Relaxed crystal structures

CaCu2H5 (Cmmm), relaxed in r2SCAN:
{"group": "Cmmm", "cell": {"a": 3.668, "b": 10.393, "c": 3.539}, "sites": [["Ca", "2c", 0.5, 0, 0.5], ["Cu", "4i", 0, 0.164, 0], ["H", "2a", 0, 0, 0], ["H", "4j", 0, 0.1442, 0.5], ["H", "4i", 0, 0.3335, 0]]}

CaCuPH (P-6m2), relaxed in r2SCAN:
{"group": "P-6m2", "cell": {"a": 4.034, "c": 3.89}, "sites": [["Ca", "1a", 0, 0, 0], ["Cu", "1d", "1/3", "2/3", 0.5], ["P", "1f", "2/3", "1/3", 0.5], ["H", "1c", "1/3", "2/3", 0]]}

CaCuGeH (P-6m2), relaxed in PBE:
{"group": "P-6m2", "cell": {"a": 4.383, "c": 3.599}, "sites": [["Ca", "1a", 0, 0, 0], ["Cu", "1d", "1/3", "2/3", 0.5], ["Ge", "1f", "2/3", "1/3", 0.5], ["H", "1c", "1/3", "2/3", 0]]}

Ca2Cu2P2H (P-6m2), relaxed in r2SCAN:
{"group": "P-6m2", "cell": {"a": 3.963, "c": 8.201}, "sites": [["Ca", "1a", 0, 0, 0], ["Ca", "1b", 0, 0, 0.5], ["Cu", "2h", "1/3", "2/3", 0.2255], ["P", "2i", "2/3", "1/3", 0.2609], ["H", "1c", "1/3", "2/3", 0]]}

Ca3Cu2N3 (I4/mmm), relaxed in r2SCAN:
{"group": "I4/mmm", "cell": {"a": 3.536, "c": 19.622}, "sites": [["N", "2a", 0, 0, 0], ["Ca", "2b", 0, 0, 0.5], ["Cu", "4e", 0, 0, 0.0931], ["N", "4e", 0, 0, 0.1841], ["Ca", "4e", 0, 0, 0.3076]]}

SrCa2Cu2N3 (I4/mmm), relaxed in r2SCAN:
{"group": "I4/mmm", "cell": {"a": 3.657, "c": 19.52}, "sites": [["N", "2a", 0, 0, 0], ["Sr", "2b", 0, 0, 0.5], ["Cu", "4e", 0, 0, 0.0939], ["N", "4e", 0, 0, 0.1849], ["Ca", "4e", 0, 0, 0.3066]]}

NaCaCu2N2 (P-4m2), relaxed in r2SCAN:
{"group": "P-4m2", "cell": {"a": 3.597, "c": 6.897}, "sites": [["Ca", "1a", 0, 0, 0], ["Na", "1d", 0, 0, 0.5], ["Cu", "2f", 0.5, 0.5, 0.2501], ["N", "2g", 0, 0.5, 0.2374]]}

Ca3Cu2N3 (I4/mmm), relaxed in PBE:
{"group": "I4/mmm", "cell": {"a": 3.558, "c": 19.767}, "sites": [["N", "2a", 0, 0, 0], ["Ca", "2b", 0, 0, 0.5], ["Cu", "4e", 0, 0, 0.0933], ["N", "4e", 0, 0, 0.1845], ["Ca", "4e", 0, 0, 0.3075]]}

CaCu2H4 (P4/mmm), relaxed in r2SCAN:
{"group": "P4/mmm", "cell": {"a": 3.912, "c": 5.307}, "sites": [["Ca", "1a", 0, 0, 0], ["Cu", "2e", 0, 0.5, 0.5], ["H", "4i", 0, 0.5, 0.2147]]}

CaPd2CuH (P4/mmm), relaxed in PBE:
{"group": "P4/mmm", "cell": {"a": 4.19, "c": 3.981}, "sites": [["Ca", "1a", 0, 0, 0], ["Cu", "1c", 0.5, 0.5, 0], ["Pd", "2e", 0, 0.5, 0.5], ["H", "1d", 0.5, 0.5, 0.5]]}
